Relaxed structures: I-42d SiO2(001) on P-3m1 Pr2O2S(0001)

3 cells of SiO2(001) on 5 of Pr2O2S(0001), with [1-10] along [1-100]; the film is strained by +0.2% and −3.6% in the plane and +1.0% along its normal. The learned potential PET-MAD placed the film on the substrate, for up to three pairs of terminations. DFT then relaxed up to 6 Å on each side of the interface, with the rest of the substrate held and the rest of the film rigid, and the same atoms of each slab alone.

The interface (90 O, 30 Pr, 15 S and 30 Si atoms), relaxed in r2SCAN+rVV10:
165
Lattice="0 6.9228 0 -9.9923 -3.4614 0 0 0 51.2" pbc="T T F"
O -6 -1.157 6.587
O -7.999 2.304 6.587
O -4.002 2.304 6.587
O -0.005 2.304 6.587
O -2.003 5.766 6.587
Pr -7.999 -2.31 7.172
Pr -6.001 1.151 7.172
Pr -2.004 1.151 7.172
Pr -4.003 4.613 7.172
Pr -0.006 4.613 7.172
S -7.998 0.001 9.154
S -4.002 0.001 9.154
S -0.005 0.001 9.154
S -6 3.462 9.154
S -2.003 3.462 9.154
Pr -6.002 -1.156 11.123
Pr -8 2.305 11.123
Pr -4.003 2.305 11.123
Pr -0.006 2.305 11.123
Pr -2.005 5.766 11.123
O -7.994 -2.308 11.775
O -5.995 1.154 11.775
O -1.998 1.154 11.775
O -3.997 4.615 11.775
O 0 4.615 11.775
O -5.995 -1.154 13.548
O -7.994 2.308 13.548
O -3.997 2.308 13.548
O 0 2.308 13.548
O -1.998 5.769 13.548
Pr -7.994 -2.308 14.171
Pr -5.995 1.154 14.171
Pr -1.998 1.154 14.171
Pr -3.997 4.615 14.171
Pr 0 4.615 14.171
S -7.994 0 16.094
S -3.997 0 16.094
S 0 0 16.094
S -5.995 3.461 16.094
S -1.998 3.461 16.094
Pr -5.995 -1.154 18.016
Pr -7.994 2.308 18.016
Pr -3.997 2.308 18.016
Pr 0 2.308 18.016
Pr -1.998 5.769 18.016
O -7.994 -2.308 18.639
O -5.995 1.154 18.639
O -1.998 1.154 18.639
O -3.997 4.615 18.639
O 0 4.615 18.639
O -5.995 -1.154 20.413
O -7.994 2.308 20.413
O -3.997 2.308 20.413
O 0 2.308 20.413
O -1.998 5.769 20.413
Pr -1.989 1.143 21.04
Pr -9.985 1.175 21.035
Pr -5.992 1.158 21.044
Pr -4.016 4.616 21.035
Pr -7.996 -2.317 21.05
S -9.929 3.482 22.922
S -2.029 3.503 22.886
S -7.917 0.015 23.031
S -4.05 -0.016 22.962
S -6.063 3.405 23.042
Pr -0.128 2.444 24.718
Pr -5.912 -1.195 24.925
Pr -3.714 2.254 24.92
Pr -8.102 2.301 24.995
Pr -2.161 5.691 25.052
O -1.766 0.996 25.242
O -9.96 1.272 25.324
O -4.243 4.465 25.336
O -8.074 -2.286 26.016
O -4.226 0.224 26.213
O -2.075 3.459 26.197
O -6.563 1.146 26.445
O -9.959 -1.05 27.245
Si -5.285 0.681 27.334
Si -8.808 -2.185 27.466
Si -1.307 3.313 27.566
O -9.26 3.211 27.859
O -5.605 -0.652 28.235
O -1.083 4.815 28.178
O -4.676 1.832 28.336
O -2.068 2.393 28.64
O -8.008 -1.566 28.695
Si -0.059 5.773 28.982
Si -6.633 -1.127 29.377
Si -3.467 2.139 29.372
O -9.162 1.268 29.839
O -0.737 -0.057 29.959
O -6.169 4.463 30.14
O -3.755 3.487 30.213
O -6.901 0.094 30.401
O -3.185 0.894 30.374
Si -8.283 0.644 31.041
Si -1.777 0.479 31.074
Si -4.985 3.994 31.11
O -8.918 -0.585 31.886
O -1.221 1.729 31.942
O -7.974 1.874 32.033
O -5.453 2.747 32.014
O -4.597 5.28 31.997
O -2.078 6.156 32.051
Si -6.702 2.292 32.916
Si -0.04 2.292 32.916
Si -3.371 5.754 32.916
O -9.595 -2.425 33.828
O -3.808 0.087 33.829
O -6.265 1.036 33.828
O -7.139 3.548 33.829
O -0.477 3.548 33.829
O -2.934 4.498 33.828
Si -5.036 0.562 34.759
Si -8.367 4.023 34.759
Si -1.706 4.023 34.759
O -7.931 -1.643 35.672
O -5.473 -0.696 35.67
O -4.601 1.818 35.672
O -8.804 2.766 35.67
O -2.142 2.766 35.67
O -1.27 5.28 35.672
Si -6.702 -1.169 36.601
Si -3.371 2.292 36.601
Si -0.04 5.754 36.601
O -7.139 0.087 37.514
O -0.477 0.087 37.514
O -9.595 1.036 37.513
O -2.934 1.036 37.513
O -3.808 3.548 37.514
O -6.265 4.498 37.513
Si -8.367 0.562 38.444
Si -1.706 0.562 38.444
Si -5.036 4.023 38.444
O -8.807 -0.631 39.422
O -2.146 -0.631 39.422
O -7.88 1.8 39.355
O -1.218 1.8 39.355
O -5.476 2.83 39.422
O -4.549 5.262 39.355
Si -9.935 -1.364 40.295
Si -6.605 2.097 40.295
Si -3.274 5.559 40.295
O -9.294 -2.723 40.862
O -5.963 0.739 40.862
O -2.632 4.2 40.862
O -3.755 -0.473 41.555
O -7.086 2.988 41.555
O -0.424 2.988 41.555
Si -5.161 0.089 42.103
Si -8.492 3.55 42.103
Si -1.83 3.55 42.103
O -6.096 -1.087 42.703
O -9.427 2.375 42.703
O -2.765 2.375 42.703
O -8.254 -2.308 43.29
O -4.923 1.154 43.29
O -1.593 4.615 43.29
Si -7.407 -1.003 43.639
Si -4.076 2.459 43.639
Si -0.746 5.92 43.639
O -7.85 0.157 44.5
O -1.189 0.157 44.5
O -4.519 3.618 44.5

The strained slab of I-42d SiO2(001) alone (60 O and 30 Si atoms), relaxed in r2SCAN+rVV10:
90
Lattice="0 6.9228 0 -9.9923 -3.4614 0 0 0 32" pbc="T T F"
O -9.194 3.376 6.975
O -6.663 2.486 7.691
Si -8.11 3.382 8.036
O -3.657 5.216 8.093
Si -5.795 1.467 8.468
O -7.612 -2.074 8.64
O -5.972 -0.079 8.618
Si -2.337 4.689 8.614
O -2.102 3.127 9.011
O -4.511 2.037 9.145
O -1.085 5.539 9.072
O -8.426 2.529 9.458
Si -6.715 -1.197 9.601
Si -3.178 2.413 9.988
Si -9.858 2.287 10.114
O -5.825 4.696 10.484
O -7.37 -0.142 10.656
O -2.675 1.047 10.653
O -0.242 0.101 11.046
O -9.758 0.947 11.029
O -3.57 3.528 11.091
Si -8.394 0.455 11.743
Si -4.956 4.112 11.704
Si -1.596 0.574 11.762
O -2.169 -0.667 12.621
O -7.851 1.715 12.605
O -5.582 2.883 12.552
O -4.643 -1.583 12.697
O -8.736 -0.769 12.727
O -1.301 1.861 12.688
Si -3.372 -1.149 13.581
Si -6.702 2.312 13.581
Si -0.041 2.312 13.581
O -9.596 -2.405 14.493
O -3.808 0.107 14.494
O -6.265 1.056 14.493
O -7.139 3.568 14.494
O -0.478 3.568 14.494
O -2.935 4.518 14.493
Si -8.368 -2.88 15.424
Si -5.037 0.582 15.424
Si -1.706 4.043 15.424
O -7.932 -1.623 16.337
O -5.474 -0.676 16.335
O -4.601 1.838 16.337
O -8.805 2.786 16.335
O -2.143 2.786 16.335
O -1.27 5.3 16.337
Si -6.702 -1.149 17.266
Si -3.372 2.312 17.266
Si -0.041 5.774 17.266
O -7.139 0.107 18.179
O -0.478 0.107 18.179
O -9.596 1.056 18.178
O -2.935 1.056 18.178
O -3.808 3.568 18.179
O -6.265 4.518 18.178
Si -8.368 0.582 19.109
Si -1.706 0.582 19.109
Si -5.037 4.043 19.109
O -7.88 1.82 20.02
O -1.219 1.82 20.02
O -4.549 5.282 20.02
O -8.808 -0.611 20.086
O -2.146 -0.611 20.086
O -5.477 2.85 20.086
Si -9.936 -1.344 20.96
Si -6.605 2.117 20.96
Si -3.275 5.579 20.96
O -9.294 -2.703 21.527
O -5.963 0.759 21.527
O -2.633 4.22 21.527
O -3.756 -0.453 22.219
O -7.087 3.008 22.219
O -0.425 3.008 22.219
Si -5.161 0.109 22.768
Si -8.492 3.57 22.768
Si -1.831 3.57 22.768
O -6.097 -1.067 23.368
O -9.427 2.395 23.368
O -2.766 2.395 23.368
O -8.255 -2.288 23.954
O -4.924 1.174 23.954
O -1.593 4.635 23.954
Si -7.408 -0.983 24.304
Si -4.077 2.479 24.304
Si -0.746 5.94 24.304
O -7.851 0.177 25.165
O -1.189 0.177 25.165
O -4.52 3.638 25.165
